Relaxed point defects in Co3Ir7 (C2/m)

Each is one defect in a periodic cell, named by the atoms that it adds and removes. Nearby atoms may have rearranged, and its site needn't be the most stable one. Unless it was free, the lattice is the bulk crystal's, which may come from another functional.

Ti in place of one Ir atom (Co18Ir41Ti, net moment 0.6 μB), relaxed in r2SCAN:
60
Lattice="5.6977 -5.6655 5.2111 11.3955 0 10.4222 -2.1814 0 10.424" pbc="T T T"
Ir 3.089 -1.886 4.64
Co 5.692 -5.663 5.217
Ir 4.122 -3.772 6.234
Ir 6.756 -3.773 6.791
Co 2.6 -1.889 7.287
Ir 5.162 -5.663 7.815
Ir 5.159 -1.889 7.819
Co 7.719 -5.663 8.349
Co 7.723 -1.884 8.349
Ir 3.555 -3.777 8.847
Ir 6.194 -3.78 9.408
Ir 8.787 -3.774 9.851
Ir 2.009 -1.88 9.862
Co 4.608 -5.663 10.426
Co 4.634 -1.92 10.403
Ir 7.231 -5.663 11.013
Ir 7.224 -1.886 11.004
Ir 9.825 -5.663 11.443
Ir 3.029 -3.767 11.447
Ir 9.82 -1.889 11.445
Ir 12.451 -5.663 11.996
Ir 5.667 -3.774 12.009
Ir 12.453 -1.888 12.003
Co 8.298 -3.773 12.498
Co 1.483 -1.924 12.511
Ir 4.072 -5.663 13.032
Ir 10.857 -3.772 13.03
Ir 4.052 -1.877 13.018
Co 6.641 -5.663 13.579
Co 13.421 -3.777 13.56
Co 6.62 -1.876 13.551
Ir 9.27 -5.663 14.064
Ir 2.468 -3.775 14.063
Ir 9.253 -1.884 14.058
Ir 11.886 -5.663 14.618
Ir 5.109 -3.785 14.625
Ir 11.891 -1.881 14.619
Ir 14.481 -5.663 15.06
Ir 7.706 -3.78 15.072
Co 10.333 -3.742 15.614
Co 3.525 -1.894 15.635
Ir 6.127 -5.663 16.215
Ir 12.922 -3.775 16.215
Ir 6.13 -1.883 16.21
Ti 8.707 -5.662 16.658
Ir 8.727 -1.894 16.658
Ir 11.35 -5.663 17.203
Ir 11.365 -1.887 17.22
Co 13.993 -5.663 17.703
Co 7.181 -3.737 17.723
Ir 9.75 -3.784 18.23
Co 12.317 -3.784 18.763
Ir 8.156 -5.663 19.252
Ir 8.165 -1.886 19.275
Ir 10.782 -5.663 19.81
Ir 10.807 -1.876 19.836
Ir 13.387 -5.664 20.267
Co 9.223 -3.767 20.846
Ir 11.828 -3.778 21.421
Co 12.905 -5.663 22.92

Cr in place of one Co atom (Co17CrIr42, net moment 1.3 μB), relaxed in r2SCAN:
60
Lattice="5.6977 -5.6655 5.2111 11.3955 0 10.4222 -2.1814 0 10.424" pbc="T T T"
Ir 3.086 -1.888 4.63
Ir 4.123 -3.775 6.227
Ir 6.75 -3.778 6.79
Co 2.583 -1.869 7.29
Ir 5.159 -5.663 7.816
Ir 5.153 -1.888 7.818
Co 7.72 -5.663 8.345
Co 7.721 -1.873 8.359
Ir 3.558 -3.775 8.844
Ir 6.189 -3.776 9.405
Ir 8.784 -3.773 9.842
Ir 1.997 -1.888 9.847
Co 4.611 -5.663 10.424
Co 4.611 -1.893 10.424
Ir 7.222 -5.663 10.998
Ir 7.226 -1.888 11.003
Ir 9.816 -5.663 11.443
Ir 3.034 -3.776 11.444
Ir 9.821 -1.886 11.438
Ir 12.452 -5.663 12.001
Ir 5.665 -3.775 12.006
Ir 12.448 -1.883 12.001
Co 8.281 -3.792 12.501
Co 1.502 -1.873 12.49
Ir 4.063 -5.663 13.034
Ir 10.851 -3.773 13.029
Ir 4.069 -1.888 13.031
Co 6.636 -5.663 13.554
Co 13.418 -3.788 13.57
Co 6.639 -1.869 13.559
Ir 9.252 -5.663 14.057
Ir 2.472 -3.778 14.059
Ir 9.255 -1.886 14.055
Ir 11.872 -5.663 14.617
Ir 5.1 -3.775 14.622
Ir 11.886 -1.885 14.616
Ir 14.466 -5.663 15.056
Ir 7.695 -3.773 15.058
Cr 3.521 -5.663 15.637
Co 10.309 -3.768 15.636
Co 3.52 -1.886 15.636
Ir 6.152 -5.663 16.215
Ir 12.923 -3.773 16.214
Ir 6.136 -1.888 16.219
Ir 8.746 -5.663 16.654
Ir 8.732 -1.885 16.655
Ir 11.366 -5.663 17.215
Ir 11.362 -1.886 17.217
Co 13.982 -5.663 17.718
Co 7.199 -3.788 17.701
Ir 9.767 -3.773 18.243
Co 12.337 -3.792 18.77
Ir 8.166 -5.663 19.271
Ir 8.17 -1.883 19.27
Ir 10.802 -5.663 19.829
Ir 10.797 -1.886 19.833
Ir 13.395 -5.663 20.274
Co 9.218 -3.775 20.848
Ir 11.834 -3.773 21.43
Co 12.898 -5.663 22.927

Cr in place of one Ir atom (Co18CrIr41, net moment 1.6 μB), relaxed in r2SCAN:
60
Lattice="5.6977 -5.6655 5.2111 11.3955 0 10.4222 -2.1814 0 10.424" pbc="T T T"
Co 0.002 0 0.008
Ir -0.543 0 2.607
Co 2.015 0 3.138
Ir 3.084 -1.889 4.637
Ir 1.526 0 5.797
Ir 4.117 -3.776 6.233
Ir 4.125 0 6.218
Ir 6.753 -3.778 6.788
Ir 6.748 0 6.783
Co 2.595 -1.887 7.289
Ir 5.155 -1.89 7.815
Ir -1.632 0 7.82
Co 7.721 -1.889 8.347
Co 0.93 0 8.361
Ir 3.55 -3.778 8.847
Ir 3.556 0 8.855
Ir 6.187 -3.778 9.406
Ir 6.182 0 9.403
Ir 8.782 -3.777 9.848
Ir 8.778 0 9.847
Ir 2.01 -1.872 9.866
Co 4.61 -1.892 10.422
Ir 7.221 -1.886 11.006
Ir 0.447 0 11.012
Ir 3.023 -3.769 11.448
Ir 9.815 -1.89 11.444
Cr 3.04 0 11.417
Ir 5.662 -3.777 12.004
Ir 12.45 -1.888 11.999
Ir 5.62 0 11.983
Co 8.293 -3.779 12.5
Co 1.488 -1.919 12.505
Co 8.29 0 12.497
Ir 10.852 -3.776 13.026
Ir 4.052 -1.874 13.013
Co 13.419 -3.777 13.558
Co 6.616 -1.882 13.558
Ir 2.454 0 14.023
Ir 2.466 -3.778 14.063
Ir 9.248 -1.887 14.058
Ir 5.106 -3.783 14.618
Ir 11.884 -1.887 14.617
Ir 5.082 0 14.603
Ir 7.708 -3.794 15.077
Ir 7.684 0 15.054
Co 10.308 -3.774 15.633
Co 3.519 -1.896 15.634
Co 10.303 0 15.637
Ir 12.919 -3.779 16.217
Ir 6.127 -1.889 16.208
Ir 8.721 -1.896 16.659
Ir 11.36 -1.888 17.215
Co 7.186 -3.747 17.716
Co 7.202 0 17.707
Ir 9.75 -3.791 18.224
Co 12.313 -3.784 18.769
Ir 8.163 -1.888 19.274
Ir 10.803 -1.883 19.829
Co 9.217 -3.769 20.845
Ir 11.825 -3.777 21.419
